Relaxed structures: amorphous SiO2/HfO2 with an oxide layer of 75% La and 25% Ta

Each slab has the added oxide between SiO2 below and HfO2 above. Learned potentials melted, quenched and relaxed it. DFT then relaxed only its middle, for up to 12 steps.

A slab (Hf24La6O110Si24Ta2), relaxed in r2SCAN:
166
Lattice="10.5 0 0 0 10.5 0 0 0 30" pbc="T T F"
O 6.88 1.986 5.5
O 9.453 3.037 5.49
O 0.9 5.006 5.594
O 8.8 5.603 5.715
O 7.811 8.13 5.735
O 8.746 0.333 5.873
O 3.539 5.602 5.891
O 6.226 5.941 5.994
Si 8.409 1.913 6.076
Si 9.922 4.499 6.11
O 1.839 7.519 6.104
O 4.389 0.881 6.153
O 4.967 3.49 6.199
Si 7.684 6.596 6.337
Si 5.539 1.998 6.423
Si 2.026 5.938 6.357
O 10.185 8.838 6.423
O 2.057 10.131 6.405
Si 4.941 5.082 6.51
Si 8.664 9.329 6.484
Si 1.22 8.806 6.847
Si 3.386 0.126 7.194
O 8.416 2.32 7.647
O 10.035 4.465 7.739
O 3.985 9.291 7.88
O 5.978 1.661 7.969
O 1.813 5.718 7.958
O 7.998 6.759 7.951
O 8.048 9.364 8.004
O 4.933 5.23 8.113
O 3.024 1.074 8.438
O 1.68 3.224 8.536
O 1.264 8.725 8.468
Si 0.859 4.606 8.653
O 5.887 7.891 8.662
Si 7.259 2.281 8.762
Si 7.469 8.053 8.803
Si 4.512 8.521 9.181
Si 2.808 2.374 9.336
O 4.193 3.136 9.445
O 6.699 3.72 9.403
Si 5.189 4.372 9.445
O 3.455 7.398 9.711
Si 0.573 9.227 9.838
O 9.703 10.125 9.857
O 7.839 1.429 9.968
O 0.47 4.877 10.167
O 8.011 7.785 10.308
O 0.183 7.809 10.461
O 4.937 9.378 10.507
O 4.676 5.3 10.712
Si 9.138 0.884 10.763
O 0.016 1.781 10.785
O 1.607 10.077 10.761
O 2.516 2.007 10.902
Si 3.584 6.467 11.029
Si 9.303 7.72 11.346
Si 1.327 1.05 11.422
Si 0.584 5.389 11.685
O 2.156 6.055 11.757
O 9.707 6.24 11.996
Si 4.993 8.937 12.07
O 4.206 7.441 12.204
O 8.669 1.063 12.29
O 9.243 8.921 12.349
O 0.564 4.242 12.807
O 6.347 8.711 12.849
O 3.986 9.933 12.873
O 1.161 0.838 13.018
La 8.515 3.359 13.399
O 6.061 1.331 13.466
O 7.086 4.822 13.489
La 7.959 10.068 13.909
Ta 4.424 0.941 14.095
O 3.445 2.499 14.118
La 2.699 7.958 14.236
Si 1.09 0.332 14.583
La 6.666 6.654 14.684
O 8.689 7.749 14.665
La 1.829 3.968 14.773
O 10.433 9.703 14.876
O 2.513 10.197 14.966
O 0.804 7.202 15.156
O 0.804 1.672 15.436
O 8.533 1.672 15.363
O 4.578 8.097 15.384
O 9.98 3.979 15.505
Si 10.026 8.121 15.453
O 4.954 0.528 15.836
O 2.959 5.475 16.13
O 6.969 9.009 16.344
Ta 9.768 2.474 16.493
O 7.11 5.49 16.565
Hf 5.098 9.344 16.817
O 9.635 8.28 17.028
O 0.802 2.644 17.816
O 8.66 3.28 17.952
Hf 2.965 5.783 18.042
O 8.984 0.389 18.113
O 4.087 7.67 18.072
Hf 8.091 8.968 18.052
O 3.77 10.455 18.287
O 6.405 0.004 18.449
Hf 7.447 5.229 18.39
O 3.162 3.695 18.547
O 1.497 7.133 18.48
O 1.248 10.452 18.498
O 6.226 3.479 18.597
O 6.882 7.282 18.605
Hf 2.438 1.703 18.725
Hf 7.553 1.74 18.873
Hf 2.524 8.889 18.953
O 9.259 5.777 19.184
O 4.112 5.639 19.739
La 10.359 3.676 19.795
O 9.274 8.789 19.773
Hf 10.271 0.096 19.927
Hf 4.846 3.707 20.001
Hf 0.039 7.09 19.997
Hf 5.401 7.258 20.013
Hf 5.109 0.064 20.084
O 3.937 1.827 20.103
O 9.033 1.716 20.223
O 1.27 1.728 20.384
O 6.473 5.38 20.424
O 3.921 8.856 20.363
O 6.401 1.751 20.517
O 1.168 5.476 20.511
O 1.202 8.861 20.507
O 6.442 8.97 20.556
O 0.026 0.122 22.139
O 5.277 0.125 22.143
O 0.025 3.617 22.135
O 5.276 3.622 22.143
O 0.024 7.121 22.135
O 5.276 7.122 22.142
O 2.557 0.121 22.334
O 7.806 0.127 22.337
O 2.556 3.624 22.33
O 7.805 3.625 22.337
O 2.555 7.122 22.335
O 7.805 7.126 22.342
Hf 1.441 1.872 22.616
Hf 6.69 1.875 22.626
Hf 1.443 5.371 22.617
Hf 6.693 5.375 22.627
Hf 1.443 8.872 22.618
Hf 6.694 8.876 22.625
Hf 4.029 0.122 23.726
Hf 9.28 0.124 23.726
Hf 4.027 3.622 23.726
Hf 9.281 3.622 23.724
Hf 4.029 7.121 23.727
Hf 9.283 7.122 23.726
O 0.078 1.873 24.095
O 2.884 1.875 24.142
O 5.326 1.872 24.102
O 0.079 5.37 24.092
O 2.884 5.372 24.147
O 5.327 5.373 24.101
O 0.079 8.867 24.094
O 2.884 8.873 24.148
O 5.327 8.872 24.098
O 8.135 1.875 24.151
O 8.137 5.373 24.153
O 8.137 8.878 24.152

A slab (Hf24La6O110Si24Ta2), relaxed in r2SCAN:
166
Lattice="10.5 0 0 0 10.5 0 0 0 30" pbc="T T F"
O 8.882 0.385 5.204
O 0.942 1.291 5.297
O 3.593 0.827 5.431
O 0.524 9.231 5.426
O 6.196 0.616 5.516
O 0.556 6.672 5.658
Si 10.387 0.167 5.784
O 2.601 3.229 5.939
Si 7.65 1.052 6.05
Si 2.325 1.642 6.04
O 7.774 2.646 5.997
O 9.667 4.363 6.155
O 2.803 8.039 6.163
O 5.389 7.23 6.346
Si 1.197 8.036 6.279
Si 4.857 0.524 6.415
O 7.023 5.058 6.42
Si 0.125 5.529 6.725
Si 8.195 3.984 6.776
O 4.294 5.002 6.751
Si 5.708 5.776 7.007
Si 4.173 8.086 7.023
O 4.696 9.592 7.116
Si 2.924 4.26 7.154
O 10.269 0.291 7.394
O 1.544 5.079 7.385
O 7.701 0.554 7.602
O 2.305 1.253 7.643
O 4.858 1.587 7.672
O 9.619 6.216 7.818
O 0.794 8.129 7.876
O 8.791 8.791 8.298
Si 8.999 10.402 8.304
O 8.339 3.732 8.373
Si 3.509 1.893 8.55
O 3.883 7.493 8.517
O 3.242 3.494 8.559
O 5.988 5.991 8.595
Si 9.894 7.629 8.555
Si 5.001 6.825 9.58
O 8.879 0.126 9.862
Si 8.734 3.714 9.939
O 3.308 1.639 10.151
O 9.764 2.472 10.192
O 10.172 7.766 10.153
O 5.873 7.978 10.353
O 9.675 4.936 10.462
O 7.393 3.426 10.726
O 1.523 3.676 10.796
O 4.484 5.902 10.814
O 2.224 8.613 10.78
Si 9.468 1.116 10.967
O 1.48 6.142 11.022
Si 0.945 7.645 11.163
Si 2.72 2.742 11.258
O 4.588 10.071 11.303
O 0.384 0.406 11.375
Si 0.541 4.849 11.381
O 4.055 3.55 11.733
Si 5.538 8.749 11.732
Si 3.239 9.241 11.86
La 6.256 2.162 12.1
O 8.427 1.032 12.175
Si 4.68 5.032 12.195
O 2.163 1.947 12.55
O 4.23 8.128 12.579
Si 1.235 0.642 12.736
O 0.421 7.926 12.666
O 6.13 4.682 12.793
O 6.688 8.979 12.779
O 0.215 4.856 12.947
O 2.369 9.99 12.955
La 8.982 9.236 13.134
O 3.802 5.626 13.477
O 0.207 0.355 13.922
O 6.396 1.468 14.232
La 0.955 6.334 14.645
O 4.439 3.463 14.688
O 8.831 7.15 14.844
O 3.778 0.446 14.985
La 7.882 4.896 14.963
Si 4.32 5.064 14.962
O 8.921 2.8 15.098
O 1.502 2.428 15.291
La 5.213 8.914 15.322
O 8.281 9.831 15.319
Ta 4.92 1.8 15.552
O 5.643 5.819 15.588
O 3.074 8.334 15.692
La 1.61 10.413 15.81
Hf 7.888 1.26 16.004
O 10.253 4.83 15.986
O 3.071 5.275 15.997
Ta 0.089 2.936 16.239
O 6.575 2.953 16.205
O 0.491 8.185 16.206
O 5.923 0.307 16.403
Hf 9.06 8.409 16.465
O 9.91 1.188 16.752
O 4.225 2.519 17.313
O 7.664 7.499 17.563
Hf 2.815 7.815 17.634
O 4.789 7.743 17.661
O 1.264 3.075 17.922
Hf 2.961 4.248 17.859
O 7.474 4.654 17.916
O 7.471 1.463 18.01
O 2.057 9.643 17.959
O 1.847 6.086 18.12
Hf 6.134 6.314 18.084
Hf 6.132 3.083 18.169
O 9.15 9.51 18.334
O 4.867 4.767 18.386
O 9.521 6.249 19.133
O 9.461 2.715 19.25
Hf 8.587 0.758 19.514
Hf 8.537 8.011 19.637
Hf 8.665 4.473 19.706
O 2.643 4.257 19.835
O 2.656 7.946 19.818
O 6.908 6.487 19.927
Hf 1.445 9.797 19.867
O 2.533 1.085 19.953
Hf 0.977 2.654 19.964
O 6.921 3.079 20.032
Hf 0.959 6.324 19.971
O 0.034 0.711 20.12
O 7.307 9.709 20.129
O 0.066 8.208 20.226
O 0.149 4.505 20.476
O 4.56 2.751 21.211
O 4.548 6.243 21.208
O 4.587 9.76 21.175
O 8.056 1.129 21.59
O 8.043 4.643 21.64
Hf 3.606 1.021 21.734
Hf 3.6 4.489 21.732
O 2.071 6.258 21.742
O 8.069 7.895 21.666
Hf 3.637 8.001 21.748
O 2.058 2.765 21.792
O 2.157 9.711 21.785
Hf 6.514 2.768 22.032
Hf 6.513 6.272 22.032
Hf 6.514 9.769 22.035
O 5.625 4.52 22.65
O 5.624 1.019 22.657
O 10.099 2.759 22.688
O 10.098 6.265 22.691
O 5.623 8.019 22.659
O 10.098 9.763 22.7
Hf 9.036 1.017 23.404
Hf 9.037 4.518 23.392
Hf 9.036 8.018 23.4
O 2.676 1.015 23.578
Hf 1.349 2.764 23.625
O 2.678 4.519 23.576
Hf 1.35 6.266 23.627
O 2.68 8.018 23.588
Hf 1.351 9.763 23.63
O 7.819 6.261 23.747
O 7.821 2.767 23.751
O 7.819 9.763 23.757
O 0.31 1.018 24.474
O 0.311 4.512 24.464
O 0.309 8.012 24.472

A slab (Hf24La6O110Si24Ta2), relaxed in r2SCAN:
166
Lattice="10.5 0 0 0 10.5 0 0 0 30" pbc="T T F"
O 8.595 2.858 5.433
O 0.786 3.398 5.609
O 10.207 0.818 5.698
O 5.875 2.416 5.755
O 2.65 5.409 5.772
O 3.262 2.797 5.908
Si 10.053 2.413 6.036
O 3.583 8.041 5.982
O 1.741 9.798 5.974
O 4.184 0.282 6.194
Si 7.246 3.088 6.335
Si 2.167 3.931 6.313
Si 4.482 1.883 6.439
O 9.866 8.601 6.392
O 5.073 6.066 6.546
Si 0.245 10.005 6.508
O 7.181 4.684 6.617
Si 3.532 6.531 6.586
O 7.477 7.368 6.583
Si 3.209 9.513 6.569
Si 6.567 6.095 7.12
Si 8.673 8.107 7.416
O 10.048 2.59 7.646
O 7.49 2.323 7.744
O 2.063 4.099 7.947
O 4.572 2.184 8.028
O 2.935 6.519 8.106
O 0.291 10.341 8.098
O 3.147 9.309 8.171
O 8.343 9.506 8.21
Si 8.811 2.454 8.666
O 6.499 6.269 8.741
O 8.938 7.068 8.685
Si 2.335 5.307 9.018
Si 9.527 10.202 9.108
O 5.181 0.167 9.482
Si 4.413 1.649 9.527
Si 3.728 9.9 9.535
O 9.053 1.137 9.597
O 3.948 5.013 9.627
O 2.921 0.817 9.83
O 8.615 3.61 9.762
Si 5.449 5.626 9.967
O 1.262 5.492 10.14
Si 8.986 7.662 10.212
O 9.846 9.077 10.244
O 4.445 2.622 10.747
O 3.735 8.814 10.685
O 6.495 4.682 10.77
O 7.586 8.04 10.927
Si 7.747 3.745 11.145
O 9.576 6.471 11.1
O 5.085 6.705 11.126
Si 0.582 6.099 11.501
O 7.104 2.397 11.739
O 1.25 7.508 11.828
Si 4.515 7.995 11.844
O 7.508 10.452 12.002
La 2.827 1.834 12.214
O 8.781 4.181 12.301
Si 7.294 8.883 12.273
O 1.84 10.108 12.389
O 0.382 2.373 12.61
O 0.7 4.987 12.648
O 5.725 8.715 12.628
Si 6.729 1.197 12.719
Si 1.925 8.558 12.844
O 5.128 1.016 12.931
O 3.418 7.913 13.026
Si 10.158 3.765 13.093
O 8.18 8.463 13.546
La 0.228 0.474 14.127
O 7.347 1.212 14.256
O 1.205 8.588 14.297
O 2.416 1.372 14.576
O 9.876 3.689 14.661
La 4.652 0.174 15.066
Si 8.124 8.21 15.184
O 8.909 6.887 15.518
O 6.579 8.217 15.704
O 3.861 8.563 15.818
O 8.92 9.556 15.779
O 1.34 6.334 16.02
O 4.5 2.551 16.09
Hf 7.777 1.253 16.225
Hf 1.917 8.221 16.184
O 9.926 1.339 16.32
O 4.119 5.467 16.394
O 1.3 10.21 16.358
La 8.987 4.894 16.454
O 7.128 3.071 16.59
O 6.114 0.371 16.792
O 6.497 5.56 16.813
Hf 5.216 7.205 16.814
La 2.102 2.032 16.888
Ta 5.343 3.953 17.048
Ta 10.153 10.108 17.401
Hf 2.264 5.46 17.462
O 0.734 4.032 17.663
O 0.339 8.323 17.746
O 3.117 7.351 17.862
O 3.397 3.801 18.019
O 8.425 0.257 18.091
O 3.168 0.5 18.44
O 8.82 4.007 18.784
O 5.512 7.609 18.803
O 5.662 3.678 18.938
O 8.717 7.236 18.884
O 0.401 0.377 19.003
La 5.571 0.309 19.156
O 1.615 5.932 19.359
Hf 0.175 3.919 19.662
Hf 0.046 7.451 19.709
O 1.834 2.697 19.908
Hf 3.469 7.477 19.882
Hf 3.636 3.68 20.028
O 1.77 8.687 20.015
Hf 2.262 0.188 20.103
Hf 8.732 0.429 20.103
O 7.155 1.741 20.084
Hf 7.436 3.764 20.134
Hf 7.216 7.458 20.066
O 7.146 9.495 20.192
O 4.103 5.641 20.514
O 4.153 9.3 20.507
O 4.344 1.957 20.586
O 9.683 2.274 20.565
O 6.858 5.59 20.552
O 9.985 5.616 20.602
O 9.717 9.107 20.589
O 3.08 0.386 22.171
O 8.331 0.391 22.165
O 3.077 3.889 22.168
O 8.325 3.891 22.166
O 3.079 7.389 22.171
O 8.328 7.383 22.168
O 0.356 0.384 22.367
O 5.608 0.386 22.357
O 0.354 3.886 22.371
O 5.604 3.886 22.358
O 0.356 7.379 22.369
O 5.606 7.386 22.359
Hf 4.49 2.135 22.649
Hf 4.49 5.635 22.648
Hf 9.742 2.135 22.652
Hf 9.74 5.633 22.658
Hf 4.489 9.136 22.652
Hf 9.743 9.133 22.651
Hf 7.077 0.386 23.748
Hf 7.074 3.885 23.75
Hf 1.827 0.383 23.756
Hf 1.828 3.883 23.757
Hf 1.827 7.382 23.758
Hf 7.075 7.384 23.75
O 3.12 2.135 24.122
O 8.368 2.138 24.121
O 3.123 5.635 24.125
O 8.369 5.634 24.13
O 3.121 9.138 24.128
O 8.369 9.138 24.118
O 0.679 2.134 24.183
O 5.927 2.135 24.175
O 0.681 5.633 24.189
O 5.928 5.636 24.174
O 0.679 9.132 24.181
O 5.929 9.136 24.176

A slab (Hf24La6O110Si24Ta2), relaxed in r2SCAN:
166
Lattice="10.5 0 0 0 10.5 0 0 0 29" pbc="T T F"
O 2.804 2.815 5.043
O 8.186 3.61 5.024
O 5.684 2.677 5.19
O 4.209 0.537 5.254
O 9.304 6.249 5.28
O 7.726 0.898 5.408
O 0.268 4.088 5.364
O 0.856 7.983 5.465
Si 4.201 2.12 5.616
Si 7.235 2.443 5.699
Si 9.264 4.665 5.697
O 8.827 8.846 5.707
O 6.186 9.282 5.686
O 3.549 8.567 5.774
Si 1.425 3.113 5.934
Si 9.853 7.605 6.017
Si 4.667 9.713 6.074
Si 7.643 9.903 6.1
O 0.707 1.694 6.328
Si 2.077 8.446 6.449
O 1.689 9.894 7.054
O 4.124 2.274 7.222
O 7.365 2.613 7.321
O 1.978 3.761 7.32
O 8.797 4.752 7.252
Si 0.971 0.713 7.611
O 10.065 7.369 7.643
O 2.145 7.383 7.682
O 4.688 10.034 7.663
O 7.71 10.076 7.71
Si 2.926 2.761 8.189
Si 7.881 3.848 8.239
O 10.11 0.345 8.374
O 5.213 7.454 8.48
O 1.993 1.491 8.618
O 6.7 5.006 8.621
Si 0.854 7.152 8.646
O 7.739 7.495 8.768
Si 4.97 9.029 8.94
Si 7.738 9.097 8.978
Si 6.451 6.536 9.119
O 0.801 5.569 9.347
O 3.695 3.443 9.407
O 8.551 3.383 9.538
O 6.347 9.507 9.691
Si 9.919 0.325 9.998
O 0.75 8.04 10.014
O 8.865 9.56 10.028
O 3.957 9.155 10.18
O 6.25 6.601 10.728
O 0.742 0.199 10.818
O 8.966 1.393 10.848
Si 0.768 4.892 10.884
Si 3.649 3.719 10.992
Si 8.701 3.005 11.08
O 2.038 3.886 11.259
O 10.008 3.923 11.402
O 4.375 5.057 11.414
Si 0.436 7.761 11.665
O 4.535 2.584 11.76
O 0.802 6.177 11.835
Si 4.385 8.95 11.758
O 7.326 3.186 11.934
Si 5.192 6.327 11.932
O 3.948 7.398 12.103
O 9.441 8.108 12.127
O 5.887 8.903 12.378
La 7.98 9.825 12.351
O 3.691 10.114 12.595
Si 5.95 2.512 12.673
O 1.389 8.506 12.768
La 1.59 0.421 12.889
O 6.311 0.974 12.885
O 5.947 6.087 13.323
O 9.741 0.729 13.367
O 5.581 3.161 14.103
O 0.861 5.456 14.373
La 5.068 10.157 14.572
La 2.336 7.317 14.697
O 1.182 2.192 14.758
O 9.468 3.465 14.885
Si 6.014 6.641 14.88
Ta 9.591 1.561 15.029
O 4.783 7.709 15.051
O 2.602 9.713 15.103
O 7.898 0.556 15.213
O 7.476 7.272 15.233
Ta 1.009 4.05 15.467
O 2.887 4.411 15.655
O 3.925 1.534 15.757
O 5.838 5.289 15.815
Hf 4.648 3.483 15.896
O 0.148 0.321 16.024
La 9.303 8.517 16.233
Hf 2.28 0.577 16.497
La 8.099 4.613 16.617
O 0.716 7.358 16.586
O 5.964 9.93 16.826
O 0.077 4.695 17.011
Hf 7.21 1.031 17.116
O 8.993 2.176 17.088
O 6.37 2.892 17.062
O 1.525 2.293 17.571
O 8.824 6.736 17.771
O 8.671 10.201 17.837
O 4.202 6.999 17.854
O 4.104 3.345 17.956
O 3.423 10.117 18.021
O 0.894 9.969 18.122
Hf 4.987 8.741 18.16
Hf 10.395 1.163 18.337
Hf 0.349 6.236 18.369
O 6.949 4.846 18.995
O 6.71 1.175 19.099
O 1.883 4.989 19.062
Hf 5.699 3.149 19.174
O 6.674 8.351 19.215
O 1.59 7.66 19.322
Hf 2.634 2.951 19.391
Hf 3.259 6.435 19.52
Hf 7.928 6.54 19.587
Hf 2.204 9.733 19.605
Hf 7.947 9.982 19.699
O 1.561 1.246 19.828
O 9.608 5.442 19.86
O 9.349 1.071 20.01
O 4.262 1.857 20.009
O 4 8.484 20.009
O 4.33 4.745 20.067
O 9.164 8.38 20.056
O 2.901 3.14 21.665
O 8.152 3.148 21.668
O 2.907 6.646 21.663
O 8.155 6.644 21.669
O 8.156 10.145 21.668
O 2.905 10.151 21.668
O 0.18 3.146 21.864
O 5.43 3.143 21.861
O 0.182 6.644 21.858
O 5.433 6.646 21.865
O 0.182 10.145 21.866
O 5.434 10.146 21.859
Hf 4.319 4.894 22.148
Hf 4.32 8.396 22.149
Hf 4.315 1.394 22.152
Hf 9.568 1.394 22.152
Hf 9.566 4.895 22.152
Hf 9.568 8.394 22.152
Hf 1.654 6.643 23.247
Hf 1.653 3.143 23.251
Hf 6.901 3.144 23.252
Hf 6.905 6.644 23.255
Hf 1.654 10.144 23.253
Hf 6.903 10.145 23.252
O 2.947 1.396 23.627
O 8.195 1.397 23.623
O 2.948 4.894 23.618
O 8.197 4.896 23.627
O 2.948 8.396 23.619
O 8.198 8.394 23.625
O 0.505 1.395 23.679
O 5.754 1.394 23.678
O 0.507 4.897 23.677
O 5.756 4.894 23.676
O 0.507 8.392 23.678
O 5.757 8.398 23.68

A slab (Hf24La6O110Si24Ta2), relaxed in r2SCAN:
166
Lattice="10.5 0 0 0 10.5 0 0 0 30" pbc="T T F"
O 7.322 1.73 5.471
O 6.641 9.567 5.551
O 9.236 10.458 5.58
O 7.495 7.1 5.737
O 0.609 8.67 5.696
O 7.77 4.581 5.789
O 1.306 0.767 5.94
Si 7.697 0.242 6.024
O 10.034 6.24 6.003
O 4.83 7.526 6.139
O 2.22 6.694 6.197
Si 0.179 10.134 6.234
Si 6.352 8.117 6.283
O 3.028 2.708 6.41
Si 7.357 3.101 6.378
Si 8.454 5.959 6.379
O 4.219 4.967 6.499
Si 0.727 7.261 6.497
Si 3.73 6.478 6.763
O 5.844 3.1 6.995
Si 1.938 1.7 7.112
Si 4.263 3.494 7.166
O 8.655 2.882 7.306
O 7.672 0.173 7.658
O 0.671 2.4 7.913
O 6.643 8.289 7.866
O 0.143 10.117 7.865
O 8.443 6.073 8.012
O 0.541 7.594 8.097
O 2.887 0.908 8.198
O 3.634 6.554 8.361
Si 9.725 2.888 8.494
Si 7.491 9.409 8.666
O 3.903 3.24 8.758
Si 0.024 8.908 8.945
O 10.012 4.357 9.128
O 8.909 8.778 9.113
Si 3.631 1.747 9.391
Si 9.069 5.623 9.433
O 5.05 1.025 9.621
O 9.051 2.013 9.71
Si 3.64 6.474 9.948
O 6.78 9.676 10.057
O 0.665 9.451 10.301
O 7.857 5.154 10.399
O 2.38 5.509 10.377
O 9.961 6.652 10.361
O 4.955 5.733 10.56
O 3.583 7.969 10.624
Si 5.876 0.278 10.762
O 2.909 1.762 10.82
Si 8.472 1.79 11.21
O 6.882 1.369 11.456
O 9.182 0.393 11.69
Si 0.042 9.958 11.736
Si 2.132 4.975 11.886
O 5 9.984 11.869
O 8.538 3.221 12.033
Si 7.946 4.765 11.976
Si 10.175 6.829 11.971
O 1.559 3.473 12.099
Si 4.175 8.548 12.063
Si 5.109 5.782 12.197
O 1.085 0.586 12.263
Si 2.134 1.876 12.261
O 10.214 8.427 12.361
O 1.056 6.087 12.504
O 5.242 7.377 12.527
O 6.445 4.937 12.577
O 3.59 5.213 12.678
O 8.964 5.908 12.66
O 3.045 8.732 13.151
O 2.837 1.807 13.675
La 6.917 0.465 14.301
O 8.933 9.928 14.399
O 6.953 2.768 14.764
La 2.827 6.756 14.759
O 4.912 6.129 14.989
O 5.476 9.605 15.062
O 9.746 3.466 15.192
La 3.031 10.186 15.301
O 0.61 8.367 15.518
O 1.468 5.201 15.624
O 0.705 0.609 15.723
La 1.54 2.872 15.685
La 9.927 6.222 15.887
Ta 9.912 9.764 15.954
Ta 8.166 3.079 16.07
La 5.903 7.518 16.289
O 8.434 1.158 16.474
O 3.3 1.511 16.517
O 3.521 8.185 16.496
O 8.069 4.96 16.595
O 8.563 8.249 16.559
O 7.236 2.985 18.105
O 1.906 3.221 18.138
O 9.837 10.012 18.132
O 9.674 3.109 18.246
O 2.033 10.022 18.206
O 9.782 6.445 18.293
O 2.03 6.522 18.327
O 4.569 6.493 18.285
O 4.427 3.145 18.408
O 7.224 6.626 18.377
O 7.285 9.995 18.379
O 4.526 10.056 18.352
Hf 3.249 1.299 18.508
Hf 3.175 8.303 18.548
Hf 8.391 1.231 18.608
Hf 3.168 4.826 18.731
Hf 8.347 4.82 18.69
Hf 8.417 8.296 18.669
Hf 5.796 3.015 19.832
Hf 0.553 3.07 19.771
Hf 0.626 6.553 19.85
Hf 0.654 10.066 19.772
O 1.701 1.357 19.92
Hf 5.808 6.578 19.889
Hf 5.832 10.045 19.864
O 6.959 1.332 20.052
O 6.904 4.749 20.065
O 1.708 4.774 20.149
O 1.705 8.319 20.052
O 9.694 1.253 20.211
O 6.949 8.304 20.166
O 9.712 8.312 20.244
O 4.45 1.315 20.28
O 9.674 4.797 20.288
O 4.402 4.856 20.337
O 4.416 8.263 20.255
O 0.321 3.047 21.964
O 5.57 3.052 21.957
O 5.571 6.549 21.955
O 0.323 6.553 21.963
O 0.323 10.049 21.968
O 5.572 10.05 21.957
O 3.041 3.05 22.149
O 8.295 3.052 22.157
O 3.045 6.551 22.157
O 8.293 6.553 22.152
O 3.044 10.053 22.15
O 8.297 10.05 22.157
Hf 4.16 1.302 22.436
Hf 9.412 1.301 22.449
Hf 4.158 4.8 22.439
Hf 9.408 4.804 22.442
Hf 4.161 8.302 22.437
Hf 9.413 8.301 22.448
Hf 1.574 3.049 23.547
Hf 6.821 3.05 23.544
Hf 6.821 6.55 23.542
Hf 1.574 6.55 23.548
Hf 1.579 10.05 23.549
Hf 6.824 10.049 23.543
O 0.28 1.302 23.925
O 5.528 1.303 23.91
O 0.277 4.805 23.915
O 5.524 4.801 23.914
O 0.282 8.3 23.923
O 5.529 8.302 23.911
O 2.724 1.301 23.966
O 7.969 1.3 23.97
O 2.719 4.797 23.968
O 7.967 4.803 23.966
O 2.725 8.304 23.966
O 7.97 8.298 23.97
